Relaxed crystal structures

PrCuS2 (P21/c), relaxed in r2SCAN+rVV10:
{"group": "P2_1/c", "cell": {"a": 6.517, "b": 7.221, "c": 6.867, "beta": 97.78}, "sites": [["Pr", "4e", 0.3099, 0.0521, 0.1984], ["Cu", "4e", 0.0738, 0.6604, 0.0538], ["S", "4e", 0.0892, 0.386, 0.2752], ["S", "4e", 0.5897, 0.2751, -0.0009]]}

Pr2ZrS5 (Pnma), relaxed in r2SCAN+rVV10:
{"group": "Pnma", "cell": {"a": 11.596, "b": 8.075, "c": 7.391}, "sites": [["Pr", "8d", 0.1745, 0.9998, 0.0434], ["Zr", "4c", 0.0088, 0.25, 0.5744], ["S", "8d", 0.4187, 0.0356, 0.1696], ["S", "4c", 0.1867, 0.25, 0.3485], ["S", "4c", 0.5044, 0.25, 0.5566], ["S", "4c", 0.2931, 0.25, 0.8282]]}

PrScS3 (Pnma), relaxed in r2SCAN+rVV10:
{"group": "Pnma", "cell": {"a": 7.174, "b": 9.57, "c": 6.493}, "sites": [["Pr", "4c", 0.097, 0.25, 0.9642], ["Sc", "4b", 0, 0, 0.5], ["S", "4c", 0.4666, 0.25, 0.1233], ["S", "8d", 0.3124, 0.0599, 0.678]]}

Pr2ThS5 (Pnma), relaxed in r2SCAN+rVV10:
{"group": "Pnma", "cell": {"a": 12.074, "b": 8.272, "c": 7.583}, "sites": [["Pr", "8d", 0.1772, 1.0003, 0.0216], ["Th", "4c", 0.0093, 0.25, 0.575], ["S", "8d", 0.4014, 0.0426, 0.163], ["S", "4c", 0.1868, 0.25, 0.3283], ["S", "4c", 0.501, 0.25, 0.5418], ["S", "4c", 0.2833, 0.25, 0.8013]]}

TlCo3S5 (C2/m), relaxed in r2SCAN:
{"group": "C2/m", "cell": {"a": 18.576, "b": 3.349, "c": 11.553, "beta": 122.85}, "sites": [["Tl", "4i", 0.7596, 0, 0.6717], ["Co", "2a", 0, 0, 0], ["Co", "2c", 0, 0, 0.5], ["Co", "4i", 0.4894, 0, 0.7337], ["Co", "4i", 0.6613, 0, 0.889], ["S", "4i", 0.0766, 0, 0.8977], ["S", "4i", 0.5718, 0, 0.6483], ["S", "4i", 0.0829, 0, 0.4093], ["S", "4i", 0.5754, 0, 0.1505], ["S", "4i", 0.2407, 0, 0.8868]]}

TlCo3S5 (C2/m), relaxed in r2SCAN+rVV10:
{"group": "C2/m", "cell": {"a": 18.379, "b": 3.337, "c": 11.485, "beta": 122.71}, "sites": [["Tl", "4i", 0.7582, 0, 0.6682], ["Co", "2a", 0, 0, 0], ["Co", "2c", 0, 0, 0.5], ["Co", "4i", 0.4887, 0, 0.7331], ["Co", "4i", 0.6611, 0, 0.8884], ["S", "4i", 0.0764, 0, 0.8971], ["S", "4i", 0.5728, 0, 0.6482], ["S", "4i", 0.0844, 0, 0.4101], ["S", "4i", 0.5766, 0, 0.1506], ["S", "4i", 0.2415, 0, 0.8862]]}

TlCo3S5 (P21/m), relaxed in r2SCAN+rVV10:
{"group": "P2_1/m", "cell": {"a": 8.111, "b": 3.344, "c": 11.51, "beta": 107.56}, "sites": [["Tl", "2e", 0.4872, 0.75, 0.657], ["Co", "2e", 0.9678, 0.75, 0.8622], ["Co", "2e", 0.9923, 0.25, 0.6238], ["Co", "2e", 0.3205, 0.75, 0.9302], ["S", "2e", 0.1551, 0.25, 0.9841], ["S", "2e", 0.1284, 0.75, 0.7405], ["S", "2e", 0.1558, 0.25, 0.4951], ["S", "2e", 0.1729, 0.75, 0.25], ["S", "2e", 0.4773, 0.25, 0.8885]]}

TlSc3S5 (P21/m), relaxed in r2SCAN:
{"group": "P2_1/m", "cell": {"a": 9.106, "b": 3.73, "c": 12.907, "beta": 108.34}, "sites": [["Tl", "2e", 0.4503, 0.75, 0.6662], ["Sc", "2e", 0.9406, 0.75, 0.852], ["Sc", "2e", 0.969, 0.25, 0.6127], ["Sc", "2e", 0.3292, 0.75, 0.9318], ["S", "2e", 0.1461, 0.25, 0.9746], ["S", "2e", 0.1274, 0.75, 0.7405], ["S", "2e", 0.1749, 0.25, 0.5119], ["S", "2e", 0.2099, 0.75, 0.2609], ["S", "2e", 0.479, 0.25, 0.8783]]}

TlSc3S5 (C2/m), relaxed in r2SCAN+rVV10:
{"group": "C2/m", "cell": {"a": 20.231, "b": 3.707, "c": 12.827, "beta": 122.59}, "sites": [["Tl", "4i", 0.7589, 0, 0.6843], ["Sc", "2a", 0, 0, 0], ["Sc", "2c", 0, 0, 0.5], ["Sc", "4i", 0.4689, 0, 0.7161], ["Sc", "4i", 0.666, 0, 0.8907], ["S", "4i", 0.0699, 0, 0.8812], ["S", "4i", 0.5736, 0, 0.6552], ["S", "4i", 0.1039, 0, 0.4349], ["S", "4i", 0.5885, 0, 0.1522], ["S", "4i", 0.2461, 0, 0.8776]]}

TlSc3S5 (Pnma), relaxed in r2SCAN+rVV10:
{"group": "Pnma", "cell": {"a": 20.082, "b": 3.706, "c": 10.989}, "sites": [["Tl", "4c", 0.0958, 0.25, 0.148], ["Sc", "4c", 0.0534, 0.75, 0.6119], ["Sc", "4c", 0.1958, 0.25, 0.4556], ["Sc", "4c", 0.1743, 0.25, 0.8005], ["S", "4c", 0.0684, 0.25, 0.4466], ["S", "4c", 0.0484, 0.25, 0.7705], ["S", "4c", 0.1977, 0.75, 0.3006], ["S", "4c", 0.1831, 0.75, 0.6268], ["S", "4c", 0.1775, 0.75, 0.9564]]}

TlSc3S5 (P21/m), relaxed in r2SCAN+rVV10:
{"group": "P2_1/m", "cell": {"a": 10.693, "b": 3.703, "c": 10.793, "beta": 106.76}, "sites": [["Tl", "2e", 0.1928, 0.25, 0.1674], ["Sc", "2e", 0.1103, 0.75, 0.644], ["Sc", "2e", 0.3753, 0.25, 0.5441], ["Sc", "2e", 0.3649, 0.25, 0.8903], ["S", "2e", 0.1294, 0.25, 0.4774], ["S", "2e", 0.1146, 0.25, 0.8066], ["S", "2e", 0.3772, 0.75, 0.3849], ["S", "2e", 0.3658, 0.75, 0.7143], ["S", "2e", 0.3807, 0.75, 0.051]]}
